Relaxed structures: Na2ZnSnSe4

Hydrostatic pressure was applied to Na2ZnSnSe4. The atoms and the lattice relaxed at each pressure.

Na2ZnSnSe4 (I-42m), relaxed in HSE06 (VASP):
{"group": "I-42m", "cell": {"a": 7.704, "c": 6.595}, "sites": [["Na", "4c", 0, 0.5, 0], ["Se", "8i", 0.1757, 0.1757, 0.7522], ["Sn", "2b", 0, 0, 0.5], ["Zn", "2a", 0, 0, 0]]}

Na2ZnSnSe4 (I-42m), relaxed in r2SCAN (VASP):
{"group": "I-42m", "cell": {"a": 7.682, "c": 6.585}, "sites": [["Na", "4c", 0, 0.5, 0], ["Se", "8i", 0.1764, 0.1764, 0.7545], ["Sn", "2b", 0, 0, 0.5], ["Zn", "2a", 0, 0, 0]]}

Na2ZnSnSe4 (I-42m), relaxed in revTPSS (VASP):
{"group": "I-42m", "cell": {"a": 7.595, "c": 6.529}, "sites": [["Na", "4c", 0, 0.5, 0], ["Se", "8i", 0.1805, 0.1805, 0.7564], ["Sn", "2b", 0, 0, 0.5], ["Zn", "2a", 0, 0, 0]]}

Na2ZnSnSe4 (I-42m), relaxed in WC (SIESTA):
{"group": "I-42m", "cell": {"a": 7.548, "c": 6.533}, "sites": [["Na", "4c", 0, 0.5, 0], ["Se", "8i", 0.1831, 0.1831, 0.7582], ["Sn", "2b", 0, 0, 0.5], ["Zn", "2a", 0, 0, 0]]}

Na2ZnSnSe4 (I-42m), at 1 GPa, relaxed in HSE06 (VASP):
{"group": "I-42m", "cell": {"a": 7.599, "c": 6.546}, "sites": [["Na", "4c", 0, 0.5, 0], ["Se", "8i", 0.1781, 0.1781, 0.7528], ["Sn", "2b", 0, 0, 0.5], ["Zn", "2a", 0, 0, 0]]}

Na2ZnSnSe4 (I-42m), at 1 GPa, relaxed in PBEsol (VASP):
{"group": "I-42m", "cell": {"a": 7.497, "c": 6.462}, "sites": [["Na", "4c", 0, 0.5, 0], ["Se", "8i", 0.1822, 0.1822, 0.7573], ["Sn", "2b", 0, 0, 0.5], ["Zn", "2a", 0, 0, 0]]}

Na2ZnSnSe4 (I-42m), at 1 GPa, relaxed in r2SCAN (VASP):
{"group": "I-42m", "cell": {"a": 7.583, "c": 6.539}, "sites": [["Na", "4c", 0, 0.5, 0], ["Se", "8i", 0.1787, 0.1787, 0.755], ["Sn", "2b", 0, 0, 0.5], ["Zn", "2a", 0, 0, 0]]}

Na2ZnSnSe4 (I-42m), at 1 GPa, relaxed in revTPSS (VASP):
{"group": "I-42m", "cell": {"a": 7.504, "c": 6.483}, "sites": [["Na", "4c", 0, 0.5, 0], ["Se", "8i", 0.1827, 0.1827, 0.757], ["Sn", "2b", 0, 0, 0.5], ["Zn", "2a", 0, 0, 0]]}

Na2ZnSnSe4 (I-42m), at 1 GPa, relaxed in WC (SIESTA):
{"group": "I-42m", "cell": {"a": 7.468, "c": 6.494}, "sites": [["Na", "4c", 0, 0.5, 0], ["Se", "8i", 0.1851, 0.1851, 0.7587], ["Sn", "2b", 0, 0, 0.5], ["Zn", "2a", 0, 0, 0]]}

Na2ZnSnSe4 (I-42m), at 2 GPa, relaxed in HSE06 (VASP):
{"group": "I-42m", "cell": {"a": 7.512, "c": 6.502}, "sites": [["Na", "4c", 0, 0.5, 0], ["Se", "8i", 0.1802, 0.1802, 0.7533], ["Sn", "2b", 0, 0, 0.5], ["Zn", "2a", 0, 0, 0]]}

Na2ZnSnSe4 (I-42m), at 2 GPa, relaxed in PBEsol (VASP):
{"group": "I-42m", "cell": {"a": 7.42, "c": 6.422}, "sites": [["Na", "4c", 0, 0.5, 0], ["Se", "8i", 0.1842, 0.1842, 0.7578], ["Sn", "2b", 0, 0, 0.5], ["Zn", "2a", 0, 0, 0]]}

Na2ZnSnSe4 (I-42m), at 2 GPa, relaxed in r2SCAN (VASP):
{"group": "I-42m", "cell": {"a": 7.503, "c": 6.497}, "sites": [["Na", "4c", 0, 0.5, 0], ["Se", "8i", 0.1806, 0.1806, 0.7555], ["Sn", "2b", 0, 0, 0.5], ["Zn", "2a", 0, 0, 0]]}

Na2ZnSnSe4 (I-42m), at 2 GPa, relaxed in revTPSS (VASP):
{"group": "I-42m", "cell": {"a": 7.429, "c": 6.442}, "sites": [["Na", "4c", 0, 0.5, 0], ["Se", "8i", 0.1846, 0.1846, 0.7577], ["Sn", "2b", 0, 0, 0.5], ["Zn", "2a", 0, 0, 0]]}

Na2ZnSnSe4 (I-42m), at 2 GPa, relaxed in WC (SIESTA):
{"group": "I-42m", "cell": {"a": 7.4, "c": 6.46}, "sites": [["Na", "4c", 0, 0.5, 0], ["Se", "8i", 0.1868, 0.1868, 0.7592], ["Sn", "2b", 0, 0, 0.5], ["Zn", "2a", 0, 0, 0]]}

Na2ZnSnSe4 (I-42m), at 4 GPa, relaxed in HSE06 (VASP):
{"group": "I-42m", "cell": {"a": 7.373, "c": 6.429}, "sites": [["Na", "4c", 0, 0.5, 0], ["Se", "8i", 0.1836, 0.1836, 0.7543], ["Sn", "2b", 0, 0, 0.5], ["Zn", "2a", 0, 0, 0]]}

Na2ZnSnSe4 (I-42m), at 4 GPa, relaxed in PBEsol (VASP):
{"group": "I-42m", "cell": {"a": 7.296, "c": 6.35}, "sites": [["Na", "4c", 0, 0.5, 0], ["Se", "8i", 0.1873, 0.1873, 0.7589], ["Sn", "2b", 0, 0, 0.5], ["Zn", "2a", 0, 0, 0]]}

Na2ZnSnSe4 (I-42m), at 4 GPa, relaxed in r2SCAN (VASP):
{"group": "I-42m", "cell": {"a": 7.369, "c": 6.429}, "sites": [["Na", "4c", 0, 0.5, 0], ["Se", "8i", 0.1837, 0.1837, 0.7564], ["Sn", "2b", 0, 0, 0.5], ["Zn", "2a", 0, 0, 0]]}

Na2ZnSnSe4 (I-42m), at 4 GPa, relaxed in revTPSS (VASP):
{"group": "I-42m", "cell": {"a": 7.302, "c": 6.374}, "sites": [["Na", "4c", 0, 0.5, 0], ["Se", "8i", 0.1877, 0.1877, 0.7586], ["Sn", "2b", 0, 0, 0.5], ["Zn", "2a", 0, 0, 0]]}

Na2ZnSnSe4 (I-42m), at 4 GPa, relaxed in WC (SIESTA):
{"group": "I-42m", "cell": {"a": 7.284, "c": 6.396}, "sites": [["Na", "4c", 0, 0.5, 0], ["Se", "8i", 0.1896, 0.1896, 0.7603], ["Sn", "2b", 0, 0, 0.5], ["Zn", "2a", 0, 0, 0]]}
